Relaxed structures: TiNi2ZnAl4

In TiNi2ZnAl4, one Ti atom in 4 was replaced by Mn, Hf or W. All runs used one cell of 32 atoms, in which the atoms and the lattice relaxed.

TiNi2ZnAl4 (C2/m), relaxed in PBEsol (our DFT code):
{"group": "C2/m", "cell": {"a": 5.523, "b": 5.524, "c": 7.572, "beta": 111.38}, "sites": [["Al", "8j", 0.1089, 0.25, 0.7179], ["Ni", "4i", 0.2393, 0, 0.4788], ["Ti", "2a", 0, 0, 0], ["Zn", "2b", 0, 0.5, 0]]}

TiNi2ZnAl4 (C2/m), relaxed in SG4 (VASP):
{"group": "C2/m", "cell": {"a": 5.528, "b": 5.528, "c": 7.579, "beta": 111.38}, "sites": [["Al", "8j", 0.1089, 0.25, 0.7179], ["Ni", "4i", 0.2396, 0, 0.4793], ["Ti", "2a", 0, 0, 0], ["Zn", "2b", 0, 0.5, 0]]}

TiNi2ZnAl4 (started in C2/m), relaxed in r2SCAN (our DFT code):
{"group": "I4/mmm", "cell": {"a": 3.915, "c": 14.119}, "sites": [["Al", "8g", 0, 0.5, 0.1414], ["Ni", "4e", 0, 0, 0.2393], ["Ti", "2a", 0, 0, 0], ["Zn", "2b", 0, 0, 0.5]]}

Mn substituting for Ti in TiNi2ZnAl4 (C2/m), 1 in 4, spin-polarized, relaxed in PBEsol (our DFT code):
{"group": "C2/m", "cell": {"a": 11.018, "b": 11.02, "c": 7.511, "beta": 111.5}, "sites": [["Al", "8j", 0.0543, 0.1242, 0.7231], ["Al", "8j", 0.0553, 0.3744, 0.7172], ["Al", "8j", 0.1943, 0.1239, 0.2798], ["Al", "8j", 0.1952, 0.3739, 0.2798], ["Mn", "2a", 0, 0, 0], ["Ni", "4i", 0.1199, 0, 0.4847], ["Ni", "4i", 0.1209, 0.5, 0.478], ["Ni", "8j", 0.1295, 0.2482, 0.5183], ["Ti", "2b", 0, 0.5, 0], ["Ti", "4e", 0.25, 0.25, 0], ["Zn", "4g", 0, 0.2474, 0], ["Zn", "4i", 0.2476, 0, 0.0009]]}

Mn substituting for Ti in TiNi2ZnAl4 (C2/m), 1 in 4, spin-polarized, relaxed in r2SCAN (our DFT code) (doubtful):
{"group": "C2/m", "cell": {"a": 11.06, "b": 11.064, "c": 7.552, "beta": 111.46}, "sites": [["Al", "8j", 0.0542, 0.1248, 0.719], ["Al", "8j", 0.055, 0.3746, 0.7165], ["Al", "8j", 0.1957, 0.3742, 0.2811], ["Al", "8j", 0.196, 0.1246, 0.2835], ["Mn", "2a", 0, 0, 0], ["Ni", "4i", 0.12, 0, 0.4832], ["Ni", "4i", 0.1202, 0.5, 0.4773], ["Ni", "8j", 0.1294, 0.2488, 0.518], ["Ti", "2b", 0, 0.5, 0], ["Ti", "4e", 0.25, 0.25, 0], ["Zn", "4g", 0, 0.2478, 0], ["Zn", "4i", 0.2479, 0, 0.001]]}

Hf substituting for Ti in TiNi2ZnAl4 (C2/m), 1 in 4, relaxed in PBEsol (our DFT code):
{"group": "C2/m", "cell": {"a": 11.089, "b": 11.09, "c": 7.611, "beta": 111.38}, "sites": [["Al", "8j", 0.0541, 0.3753, 0.7172], ["Al", "8j", 0.0548, 0.1259, 0.7137], ["Al", "8j", 0.1958, 0.3754, 0.2837], ["Al", "8j", 0.1975, 0.1262, 0.2855], ["Hf", "2a", 0, 0, 0], ["Ni", "4i", 0.1191, 0.5, 0.479], ["Ni", "4i", 0.1198, 0, 0.4766], ["Ni", "8j", 0.1301, 0.2506, 0.5207], ["Ti", "2b", 0, 0.5, 0], ["Ti", "4e", 0.25, 0.25, 0], ["Zn", "4g", 0, 0.2532, 0], ["Zn", "4i", 0.2469, 0.5, 0.0004]]}

Hf substituting for Ti in TiNi2ZnAl4 (C2/m), 1 in 4, relaxed in r2SCAN (our DFT code):
{"group": "C2/m", "cell": {"a": 11.114, "b": 11.115, "c": 7.624, "beta": 111.38}, "sites": [["Al", "8j", 0.0539, 0.3753, 0.7164], ["Al", "8j", 0.0545, 0.1259, 0.7128], ["Al", "8j", 0.196, 0.3754, 0.2845], ["Al", "8j", 0.1977, 0.1262, 0.2864], ["Hf", "2a", 0, 0, 0], ["Ni", "4i", 0.1191, 0.5, 0.4788], ["Ni", "4i", 0.1198, 0, 0.4764], ["Ni", "8j", 0.1302, 0.2506, 0.5209], ["Ti", "2b", 0, 0.5, 0], ["Ti", "4e", 0.25, 0.25, 0], ["Zn", "4g", 0, 0.2533, 0], ["Zn", "4i", 0.2468, 0.5, 0.0005]]}

W substituting for Ti in TiNi2ZnAl4 (C2/m), 1 in 4, relaxed in PBEsol (our DFT code):
{"group": "C2/m", "cell": {"a": 11.03, "b": 11.028, "c": 7.539, "beta": 111.46}, "sites": [["Al", "8j", 0.0543, 0.1249, 0.7195], ["Al", "8j", 0.0545, 0.3748, 0.7171], ["Al", "8j", 0.1952, 0.1246, 0.2819], ["Al", "8j", 0.1953, 0.3746, 0.2815], ["Ni", "4i", 0.1198, 0, 0.4828], ["Ni", "4i", 0.1209, 0.5, 0.4801], ["Ni", "8j", 0.1298, 0.249, 0.519], ["Ti", "2b", 0, 0.5, 0], ["Ti", "4e", 0.25, 0.25, 0], ["W", "2a", 0, 0, 0], ["Zn", "4g", 0, 0.2508, 0], ["Zn", "4i", 0.2492, 0.5, 0.9999]]}

W substituting for Ti in TiNi2ZnAl4 (C2/m), 1 in 4, relaxed in SG4 (VASP):
{"group": "C2/m", "cell": {"a": 11.037, "b": 11.036, "c": 7.546, "beta": 111.45}, "sites": [["Al", "8j", 0.0543, 0.1249, 0.7196], ["Al", "8j", 0.0545, 0.3748, 0.7172], ["Al", "8j", 0.1952, 0.1246, 0.2818], ["Al", "8j", 0.1953, 0.3746, 0.2815], ["Ni", "4i", 0.1199, 0, 0.4833], ["Ni", "4i", 0.121, 0.5, 0.4806], ["Ni", "8j", 0.1297, 0.249, 0.5186], ["Ti", "2b", 0, 0.5, 0], ["Ti", "4e", 0.25, 0.25, 0], ["W", "2a", 0, 0, 0], ["Zn", "4g", 0, 0.2507, 0], ["Zn", "4i", 0.2492, 0.5, 0.9999]]}

W substituting for Ti in TiNi2ZnAl4 (C2/m), 1 in 4, relaxed in r2SCAN (our DFT code):
{"group": "C2/m", "cell": {"a": 11.055, "b": 11.053, "c": 7.544, "beta": 111.49}, "sites": [["Al", "8j", 0.0542, 0.1249, 0.7191], ["Al", "8j", 0.0543, 0.3748, 0.7164], ["Al", "8j", 0.1953, 0.1246, 0.2823], ["Al", "8j", 0.1955, 0.3746, 0.2823], ["Ni", "4i", 0.1196, 0, 0.4822], ["Ni", "4i", 0.1209, 0.5, 0.4801], ["Ni", "8j", 0.1298, 0.249, 0.5192], ["Ti", "2b", 0, 0.5, 0], ["Ti", "4e", 0.25, 0.25, 0], ["W", "2a", 0, 0, 0], ["Zn", "4g", 0, 0.2508, 0], ["Zn", "4i", 0.2492, 0.5, 0.9998]]}
